Relaxed point defects in Zr8CO3 (C2/m)

Each is one defect in a periodic cell, named by the atoms that it adds and removes. Nearby atoms may have rearranged, and its site needn't be the most stable one. Unless it was free, the lattice is the bulk crystal's, which may come from another functional.

One interstitial He atom (C4HeO12Zr32), relaxed in r2SCAN with the lattice free:
49
Lattice="-5.2398 -6.6103 5.7228 5.2419 -6.6103 5.706 5.2419 6.6103 5.706" pbc="T T T"
O 0.005 -1.712 2.827
Zr 1.324 -0.006 3.803
Zr 1.238 -3.305 3.973
Zr 3.898 -4.969 4.753
Zr -1.349 -4.946 4.779
Zr 3.898 -1.641 4.753
Zr 3.899 1.629 4.753
O -0.026 -6.613 5.726
C 5.203 -6.573 5.685
O 5.21 -3.305 5.701
C 5.203 -0.037 5.685
C -0.041 -3.305 5.758
O 5.248 3.305 5.769
Zr 1.275 -4.943 6.676
Zr 1.275 -1.667 6.676
Zr -1.382 -6.614 7.62
Zr 3.894 -6.6 7.593
Zr -1.348 -3.305 7.61
Zr 3.842 -3.305 7.61
Zr 3.894 -0.01 7.593
Zr 3.837 3.305 7.611
O 5.247 1.712 8.533
O 0.002 -8.266 8.566
O -0.028 -4.969 8.571
O 5.21 -4.94 8.563
O 5.21 -1.671 8.563
O -0.028 -1.641 8.571
Zr 1.352 -9.915 9.519
Zr 1.289 -6.622 9.534
Zr 1.328 -3.305 9.542
Zr 6.534 -3.305 9.54
Zr 1.289 0.012 9.534
Zr 6.566 0.006 9.509
Zr 3.893 -8.274 10.485
Zr 3.911 -4.937 10.479
Zr 3.911 -1.673 10.479
Zr 9.141 -1.629 10.459
O 5.215 -6.607 11.432
C 5.243 -3.305 11.417
Zr 1.25 -5.102 12.31
Zr 1.25 -1.508 12.31
Zr 1.279 -11.574 12.374
Zr 1.279 -8.257 12.374
Zr 6.55 -4.944 12.352
Zr 6.55 -1.667 12.352
Zr 3.86 -6.607 13.326
He 1.953 -3.305 13.336
Zr 4.026 -3.305 13.283
O 5.244 -4.954 14.272

One interstitial H atom (C6HO18Zr48), relaxed in r2SCAN with the lattice free:
73
Lattice="10.4692 0.0033 -0.0046 -5.2316 9.8917 0.0006 0.0152 -0.002 11.4169" pbc="T T T"
O 5.235 6.607 0.004
O 0.003 9.884 -0.001
C 5.235 9.881 -0.004
Zr 1.316 1.63 0.931
Zr 6.546 1.667 0.936
Zr 6.549 4.921 0.929
Zr 1.309 4.964 0.936
Zr 1.289 8.216 0.934
H 3.283 8.22 0.949
Zr -3.904 8.26 0.934
Zr 9.19 0.041 1.89
Zr -1.355 3.303 1.896
Zr 3.922 3.288 1.869
Zr 3.895 6.538 1.929
Zr -1.32 6.592 1.87
Zr -1.359 9.891 1.897
O 5.244 1.642 2.846
O 0.008 4.945 2.848
O 0.002 8.242 2.835
O 5.24 8.237 2.824
O 0.001 1.658 2.85
O 5.232 4.937 2.851
Zr 1.326 3.294 3.823
Zr 6.602 3.297 3.796
Zr 1.364 6.588 3.798
Zr 6.564 6.594 3.824
Zr -3.865 9.887 3.8
Zr 1.324 9.892 3.822
Zr 3.934 1.624 4.761
Zr 9.17 1.672 4.759
Zr -1.298 4.923 4.761
Zr 3.936 4.961 4.767
Zr 3.937 8.221 4.751
Zr -1.295 8.26 4.757
O 0.01 -0.002 5.705
C 0.01 3.295 5.702
O 5.244 3.294 5.701
O 0.011 6.591 5.7
C 5.244 6.592 5.699
C 0.013 9.887 5.699
Zr 6.555 1.624 6.64
Zr 1.317 1.667 6.643
Zr 1.32 4.922 6.643
Zr 6.553 4.963 6.641
Zr -3.918 8.22 6.644
Zr 1.321 8.261 6.642
Zr 9.121 0.004 7.598
Zr -1.305 3.295 7.581
Zr 3.888 3.292 7.607
Zr -1.346 6.592 7.605
Zr 3.931 6.59 7.577
Zr -1.302 9.889 7.577
O 5.248 8.245 8.543
O 0.014 1.645 8.554
O 5.249 1.642 8.556
O 0.015 4.943 8.556
O 5.249 4.943 8.552
O 0.019 8.24 8.555
Zr 1.338 0.001 9.532
Zr 1.369 3.292 9.507
Zr 6.562 3.296 9.529
Zr 1.33 6.59 9.529
Zr 6.612 6.59 9.504
Zr 1.375 9.888 9.497
Zr 3.971 8.264 10.422
Zr 9.177 1.625 10.467
Zr 3.945 1.663 10.467
Zr 3.943 4.925 10.472
Zr -1.291 4.963 10.468
Zr -1.294 8.22 10.465
O 0.018 3.297 11.411
C 5.253 3.289 11.409
C 0.015 6.599 11.414

One interstitial Cl atom (C6ClO18Zr48), relaxed in r2SCAN with the lattice free:
73
Lattice="10.5362 0.0019 -0.0026 -5.2663 9.926 -0.0058 0.0175 -0.0082 11.4654" pbc="T T T"
C -0.016 6.65 0.008
Zr -3.867 8.379 0.752
Zr 1.257 1.682 0.927
Zr 6.518 1.711 0.93
Zr 6.582 4.909 0.91
Zr 1.27 4.992 0.93
Zr 1.292 8.279 0.938
Zr 9.069 0.18 1.809
Zr 3.764 6.512 1.836
Zr 3.91 0.051 1.905
Zr 3.902 3.308 1.879
Zr -1.384 3.353 1.902
Zr -1.362 6.65 1.883
O -3.438 6.671 1.916
O -0.023 1.684 2.872
O 5.246 1.678 2.873
O 0 5.029 2.856
O 5.219 4.954 2.89
O -0.001 8.271 2.856
Cl 5.206 8.325 2.873
Zr 6.635 3.299 3.827
Zr 1.35 6.638 3.833
Zr 6.566 0.017 3.852
Zr 1.449 0.156 3.891
Zr 1.321 3.367 3.851
Zr 6.675 6.503 3.981
Zr 3.975 1.679 4.803
Zr 9.239 1.707 4.791
Zr -1.31 4.95 4.794
Zr 3.946 4.995 4.799
Zr -1.314 8.324 4.792
Zr 3.812 8.286 4.949
C 5.255 0.023 5.733
O 10.518 0.033 5.736
C 0.002 3.332 5.739
O 5.262 3.324 5.746
O -0.018 6.643 5.727
C 5.233 6.635 5.774
Zr 6.592 1.633 6.682
Zr 1.317 1.722 6.689
Zr 1.306 4.976 6.68
Zr 6.56 4.988 6.7
Zr -3.992 8.269 6.689
Zr 1.267 8.312 6.704
Zr 3.918 0.023 7.602
Zr -1.33 3.34 7.61
Zr -1.395 6.639 7.612
Zr 3.916 6.636 7.649
Zr 9.146 0.024 7.674
Zr 3.883 3.324 7.654
O -0.025 1.694 8.588
O 5.248 1.665 8.596
O -0.017 5.001 8.591
O 5.248 4.974 8.608
O -0.017 8.288 8.593
O 5.246 8.298 8.593
Zr 1.343 3.344 9.537
Zr 6.625 6.642 9.523
Zr 1.29 0.043 9.55
Zr 6.621 0.018 9.563
Zr 6.547 3.317 9.576
Zr 1.32 6.637 9.591
Zr 3.902 1.677 10.517
Zr 9.173 1.689 10.503
Zr 3.926 4.943 10.506
Zr -1.326 5.02 10.504
Zr -1.293 8.274 10.485
Zr 3.954 8.323 10.504
C 10.496 0.062 11.438
C 5.211 3.302 11.44
O 5.223 6.644 11.424
O 5.247 0.01 11.46
O -0.03 3.344 11.451

One interstitial Li atom (C6LiO18Zr48), relaxed in r2SCAN with the lattice free:
73
Lattice="10.4733 0 -0.0043 -5.2366 9.9311 0.0022 0.0156 0 11.4556" pbc="T T T"
O 5.234 0.022 0.044
O -0.003 3.284 0.046
Li -2.358 6.619 0.003
O 5.196 6.619 0.01
Zr 1.292 1.63 0.941
Zr 6.529 1.676 0.938
Zr 1.278 4.996 0.935
Zr 1.278 8.241 0.935
Zr 6.451 4.881 0.987
Zr -4.022 8.356 0.992
Zr 3.855 0.025 1.92
Zr -1.381 3.281 1.922
Zr 3.881 3.31 1.874
Zr 3.855 6.619 1.892
Zr 3.881 9.927 1.874
Zr -1.206 6.619 2.082
O 5.215 1.635 2.855
O -0.022 1.671 2.857
O 0.007 4.898 2.862
O 5.221 4.975 2.871
O 0.007 8.339 2.862
O 5.221 8.262 2.871
Zr 1.352 0.004 3.82
Zr 1.309 3.308 3.84
Zr 6.589 3.302 3.817
Zr 1.347 6.619 3.824
Zr 6.555 6.619 3.85
Zr 1.309 9.929 3.84
Zr 3.928 1.639 4.78
Zr 9.165 1.667 4.778
Zr -1.313 4.938 4.805
Zr 3.93 4.983 4.78
Zr -1.313 8.299 4.805
Zr 3.93 8.254 4.78
C 5.242 0.009 5.719
C 0.006 3.297 5.721
O 5.234 3.312 5.725
C 5.234 6.619 5.706
O 5.234 9.925 5.725
O 0.003 6.619 5.777
Zr 6.549 1.637 6.664
Zr 1.312 1.669 6.666
Zr 1.311 4.934 6.67
Zr 6.551 4.99 6.656
Zr -3.922 8.247 6.66
Zr 1.311 8.303 6.67
Zr 3.926 0.021 7.598
Zr -1.311 3.285 7.601
Zr 3.881 3.315 7.627
Zr -1.372 6.619 7.615
Zr 3.916 6.619 7.607
Zr 3.881 9.922 7.627
O 0.017 4.995 8.542
O 0.017 8.242 8.542
O 0.02 1.612 8.573
O 5.256 1.694 8.571
O 5.23 4.923 8.577
O 5.23 8.314 8.577
Zr 6.483 6.619 9.433
Zr 6.598 0.007 9.533
Zr 1.361 3.299 9.535
Zr 1.318 0.009 9.564
Zr 6.554 3.297 9.562
Zr 1.299 6.619 9.586
Zr -1.202 4.823 10.416
Zr -1.202 8.414 10.416
Zr 9.166 1.621 10.485
Zr 3.929 1.685 10.487
Zr 3.925 4.955 10.506
Zr 3.925 8.282 10.506
C 10.464 0.003 11.435
C 5.227 3.303 11.437
C -0.107 6.619 11.454

One interstitial N atom (C6NO18Zr48), relaxed in r2SCAN with the lattice free:
73
Lattice="10.4969 0 -0.0161 -5.2485 9.8776 0.0081 0.0028 0 11.3843" pbc="T T T"
O 0.003 3.286 0.003
O 5.247 6.558 0.009
C 5.253 9.865 -0.007
Zr 1.305 1.61 0.935
Zr 6.548 1.65 0.918
Zr 6.574 4.895 0.918
Zr 1.317 4.953 0.932
Zr -3.911 8.24 0.936
Zr 1.307 8.218 0.959
Zr 3.93 3.282 1.844
Zr -1.368 3.271 1.893
Zr -1.33 6.566 1.854
Zr 3.894 6.627 1.915
Zr 3.925 9.836 1.897
Zr -1.386 9.866 1.882
O 0.004 1.642 2.822
O 5.24 1.642 2.841
O 5.245 4.928 2.809
O -0.11 8.221 2.841
N 2.622 8.224 2.831
O 5.354 8.221 2.822
O -0.001 4.928 2.854
Zr 1.35 6.627 3.748
Zr 1.314 3.282 3.819
Zr 6.612 3.271 3.77
Zr 6.574 6.566 3.809
Zr 1.319 9.836 3.766
Zr -3.867 9.866 3.797
Zr 3.939 1.61 4.728
Zr 9.193 1.65 4.729
Zr -1.33 4.895 4.745
Zr 3.927 4.953 4.731
Zr -1.342 8.24 4.743
Zr 3.937 8.218 4.704
C -0.004 3.277 5.682
O 5.241 3.286 5.66
O -0.003 6.558 5.654
C 5.242 6.576 5.675
C -0.009 9.865 5.67
O 5.248 9.85 5.692
Zr 6.565 1.61 6.597
Zr 1.315 1.653 6.627
Zr 1.294 4.905 6.616
Zr 6.549 4.948 6.615
Zr -3.945 8.193 6.633
Zr 1.301 8.24 6.611
Zr 3.919 6.576 7.549
Zr -1.32 9.863 7.548
Zr -1.325 3.274 7.562
Zr 3.877 3.285 7.569
Zr -1.374 6.564 7.579
Zr 3.883 9.865 7.583
O -0.001 1.629 8.537
O 5.248 1.629 8.511
O 0.001 4.929 8.527
O 5.245 4.929 8.52
O 0.005 8.217 8.52
O 5.242 8.217 8.527
Zr 1.369 3.285 9.478
Zr 6.572 3.275 9.485
Zr 1.327 6.576 9.498
Zr 6.621 6.564 9.468
Zr -3.93 9.863 9.516
Zr 1.363 9.865 9.464
Zr 9.179 1.61 10.434
Zr 3.932 1.653 10.42
Zr -1.302 4.948 10.432
Zr 3.953 4.905 10.431
Zr -1.305 8.193 10.431
Zr 3.946 8.24 10.437
C 5.25 3.277 11.365
C 0.005 6.576 11.372
O -0.001 9.85 11.355

One interstitial F atom (C6FO18Zr48), relaxed in r2SCAN with the lattice free:
73
Lattice="10.4822 0 -0.0046 -5.2411 9.9127 0.0023 0.0153 0 11.4389" pbc="T T T"
O 0 9.909 0.002
Zr 1.311 1.634 0.932
Zr 6.542 1.671 0.937
Zr 6.537 4.935 0.933
Zr 1.296 4.97 0.935
Zr 1.301 8.234 0.939
Zr -3.93 8.271 0.934
Zr 3.92 9.909 1.705
Zr -1.358 3.293 1.908
Zr 3.922 3.294 1.873
Zr -1.319 6.611 1.875
Zr 3.884 6.613 1.905
Zr -1.388 9.909 1.895
O 5.239 4.944 2.849
O -0.014 1.627 2.864
O 5.211 1.62 2.862
O -0.002 4.961 2.851
O -0.03 8.286 2.864
O 5.227 8.279 2.862
Zr 1.319 3.31 3.823
Zr 6.586 3.307 3.799
Zr 1.345 6.598 3.801
Zr 6.56 6.595 3.821
Zr -3.872 9.909 3.809
Zr 1.281 9.909 3.843
F 3.442 9.909 3.81
Zr 3.912 1.629 4.771
Zr 9.164 1.822 4.845
Zr 3.955 4.945 4.771
Zr -1.286 4.96 4.774
Zr 3.923 8.084 4.847
Zr -1.329 8.277 4.773
O 5.255 3.284 5.713
C 0.036 3.355 5.743
O 0.014 6.622 5.715
C 5.277 6.551 5.741
C -0.019 9.909 5.695
O 5.236 9.909 5.689
Zr 6.546 1.623 6.664
Zr 1.319 1.674 6.66
Zr 1.355 4.954 6.657
Zr 6.596 4.952 6.654
Zr -3.922 8.231 6.662
Zr 1.305 8.283 6.667
Zr -1.282 3.323 7.614
Zr 3.901 3.287 7.628
Zr -1.34 6.619 7.631
Zr 3.96 6.583 7.612
Zr -1.31 9.909 7.594
Zr 3.892 9.909 7.598
O 5.256 1.637 8.577
O 0.022 1.657 8.566
O 5.266 4.939 8.576
O 0.025 4.966 8.579
O 5.263 8.248 8.564
O 0.015 8.269 8.58
Zr 1.381 3.306 9.523
Zr 6.622 6.599 9.521
Zr -3.895 9.909 9.531
Zr 1.384 9.909 9.545
Zr 6.573 3.295 9.556
Zr 1.332 6.61 9.558
Zr 9.203 1.636 10.461
Zr 3.951 1.668 10.489
Zr 3.945 4.925 10.489
Zr -1.296 4.98 10.492
Zr -1.29 8.237 10.491
Zr 3.962 8.269 10.464
O 0.018 3.308 11.424
C 5.253 3.301 11.433
C 0.012 6.604 11.435
O 5.259 6.598 11.421
C -5.202 9.909 11.373

One interstitial B atom (BC6O18Zr48), relaxed in r2SCAN with the lattice free:
73
Lattice="10.5071 0 -0.002 -5.2536 9.8896 0.001 0.0182 0 11.4155" pbc="T T T"
C -0.001 0.002 0.012
C 5.253 3.29 0.011
B 2.61 6.591 -0.001
O 5.394 6.591 -0.002
Zr 1.304 1.631 0.942
Zr 6.558 1.661 0.941
Zr 6.563 4.918 0.943
Zr 1.245 4.952 0.938
Zr 1.245 8.23 0.938
Zr -3.944 8.264 0.945
Zr 3.876 0.005 1.901
Zr 9.193 0.009 1.886
Zr -1.378 3.287 1.902
Zr 3.939 3.283 1.887
Zr -1.327 6.591 1.884
Zr 3.943 6.591 1.905
O 5.237 1.656 2.849
O -0.016 1.636 2.85
O -0.025 4.938 2.869
O 5.261 4.935 2.864
O -0.025 8.243 2.869
O 5.261 8.247 2.864
Zr 1.316 3.294 3.822
Zr 6.612 3.294 3.807
Zr 1.341 6.591 3.808
Zr 6.57 6.591 3.838
Zr -3.895 9.888 3.809
Zr 1.316 9.888 3.822
Zr 3.931 1.628 4.769
Zr 9.184 1.664 4.768
Zr -1.324 4.916 4.76
Zr 3.927 4.968 4.768
Zr 3.927 8.213 4.768
Zr -1.324 8.266 4.76
C -0.004 3.294 5.698
O 5.247 3.296 5.71
O 0.009 6.591 5.685
C 5.251 6.591 5.71
C -0.004 9.887 5.698
O 5.247 9.885 5.71
Zr 6.567 1.622 6.64
Zr 1.314 1.67 6.641
Zr 1.318 4.923 6.636
Zr 6.57 4.958 6.646
Zr -3.937 8.224 6.648
Zr 1.318 8.259 6.636
Zr 3.937 0.001 7.577
Zr -1.317 3.291 7.578
Zr 3.883 3.294 7.612
Zr -1.359 6.591 7.602
Zr 3.946 6.591 7.571
Zr 3.883 9.888 7.612
O -0.02 4.924 8.544
O 5.267 4.935 8.548
O 5.267 8.247 8.548
O -0.02 8.258 8.544
O 5.256 1.639 8.559
O 0.003 1.653 8.56
Zr 1.327 0.01 9.536
Zr 6.595 0.005 9.494
Zr 1.341 3.287 9.495
Zr 6.581 3.282 9.535
Zr 1.267 6.591 9.518
Zr 6.63 6.591 9.508
Zr 3.989 4.928 10.447
Zr 3.989 8.254 10.447
Zr 9.186 1.607 10.472
Zr 3.932 1.686 10.473
Zr -1.319 4.952 10.465
Zr -1.319 8.23 10.465
O 5.24 0.018 11.396
O -0.014 3.274 11.397
C -0.1 6.591 11.41

One interstitial S atom (C6O18SZr48), relaxed in r2SCAN with the lattice free:
73
Lattice="10.5245 0.0139 -0.0031 -5.2493 9.9257 -0.0135 0.017 -0.0173 11.4647" pbc="T T T"
O 0.029 3.383 0.02
C -0.008 6.63 0.025
Zr 1.322 1.718 0.943
Zr 6.644 4.849 0.917
Zr 1.238 8.288 0.909
Zr -3.865 8.438 0.858
Zr 6.58 1.672 0.954
Zr 1.334 5.024 0.954
Zr 3.938 0.02 1.929
Zr 9.34 0.158 1.876
Zr 3.947 3.301 1.898
Zr -1.331 3.359 1.931
Zr 4.197 6.541 1.871
Zr -1.421 6.647 1.87
O 6.76 6.703 1.96
S 2.789 8.266 2.848
O 0.055 1.75 2.881
O 5.261 1.719 2.921
O 5.267 4.815 2.941
O 0.002 4.994 2.879
O -0.164 8.244 2.857
Zr 1.397 0.078 3.886
Zr 6.505 0.055 3.864
Zr 1.353 3.338 3.889
Zr 6.674 3.306 3.852
Zr 1.282 6.598 3.85
Zr 6.66 6.584 4.025
Zr 3.941 1.658 4.823
Zr 9.257 1.687 4.804
Zr -1.314 4.94 4.804
Zr 3.986 5.016 4.82
Zr -1.279 8.309 4.786
Zr 4.097 8.291 4.922
O 5.262 3.322 5.737
O 0.005 6.611 5.749
O 0.044 0.024 5.826
C 5.261 0.022 5.763
C 0.018 3.315 5.751
C 5.286 6.605 5.866
Zr 6.598 1.631 6.698
Zr 1.33 1.701 6.714
Zr 1.326 4.946 6.695
Zr 6.577 4.968 6.741
Zr 1.335 8.306 6.692
Zr -3.933 8.254 6.75
Zr 3.957 0.012 7.624
Zr -1.313 3.325 7.629
Zr -1.353 6.615 7.63
Zr 9.171 0.03 7.704
Zr 3.904 3.311 7.665
Zr 3.946 6.634 7.682
O 5.272 1.643 8.616
O 0.011 1.689 8.617
O 0.022 4.986 8.604
O 5.271 4.972 8.644
O 0.036 8.27 8.587
O 5.276 8.282 8.651
Zr 1.327 0.04 9.575
Zr 6.652 -0.005 9.555
Zr 1.395 3.346 9.561
Zr 6.589 3.285 9.58
Zr 1.354 6.634 9.593
Zr 6.673 6.624 9.578
Zr 3.947 1.651 10.528
Zr 9.211 1.693 10.524
Zr 3.971 4.921 10.534
Zr -1.277 4.996 10.516
Zr -1.3 8.248 10.5
Zr 3.994 8.336 10.551
O 5.269 6.604 11.328
C 0.029 0.092 11.418
O 0.013 9.909 11.415
C 5.284 3.255 11.456

One interstitial Co atom (C6CoO18Zr48), relaxed in r2SCAN with the lattice free:
73
Lattice="10.5444 0 -0.0093 -5.2722 9.9067 0.0046 0.0103 0 11.4264" pbc="T T T"
Zr -4.041 8.252 0.849
Zr 1.302 1.64 0.904
Zr 6.605 1.679 0.917
Zr 6.585 4.91 0.906
Zr 1.341 4.959 0.908
Zr 1.345 8.232 0.922
Zr 4.05 0.078 1.838
Zr 3.945 3.306 1.845
Zr 3.942 9.906 1.844
Zr -1.372 3.293 1.879
Zr -1.214 6.535 1.851
Zr 3.895 6.594 1.868
O -0.01 1.685 2.808
O 0.034 4.924 2.847
O 5.258 4.924 2.819
O 0.187 8.238 2.845
O 5.105 8.238 2.821
Co -2.626 8.297 2.838
O 5.302 1.685 2.858
Zr 1.242 0.078 3.828
Zr 1.347 3.306 3.821
Zr 6.664 3.293 3.787
Zr 6.506 6.535 3.815
Zr 1.397 6.594 3.798
Zr 1.35 9.906 3.822
Zr 9.231 1.679 4.74
Zr 3.947 8.232 4.744
Zr 3.99 1.64 4.762
Zr -1.293 4.91 4.76
Zr 3.951 4.959 4.758
Zr -1.212 8.252 4.826
C 5.303 0.025 5.702
C 0.011 3.305 5.7
O 5.272 3.284 5.688
O 0.031 6.582 5.712
C 5.261 6.612 5.71
O 5.265 9.897 5.726
Zr 6.61 1.634 6.641
Zr 1.336 1.683 6.642
Zr 1.33 4.932 6.64
Zr 6.601 4.976 6.622
Zr -3.968 8.226 6.655
Zr 1.341 8.281 6.656
Zr 9.186 0.005 7.586
Zr -1.308 3.306 7.57
Zr 3.913 3.302 7.595
Zr -1.363 6.603 7.612
Zr 3.955 6.595 7.571
Zr -1.316 9.899 7.571
O 0.017 1.655 8.544
O 5.286 1.655 8.548
O 0.011 4.951 8.548
O 5.292 4.951 8.544
O 5.294 8.253 8.525
O 0.009 8.253 8.568
Zr 6.661 0.005 9.497
Zr 1.39 3.302 9.497
Zr 6.61 3.306 9.523
Zr 1.347 6.595 9.521
Zr 6.666 6.603 9.48
Zr -3.926 9.899 9.53
Zr 9.236 1.634 10.442
Zr -1.274 8.226 10.446
Zr 3.962 8.281 10.436
Zr 3.967 1.683 10.45
Zr 3.972 4.932 10.452
Zr -1.299 4.976 10.47
C 0 0.025 11.39
O 0.03 3.284 11.405
C 5.291 3.305 11.392
C 0.041 6.612 11.383
O 5.271 6.582 11.38
O 0.037 9.897 11.366
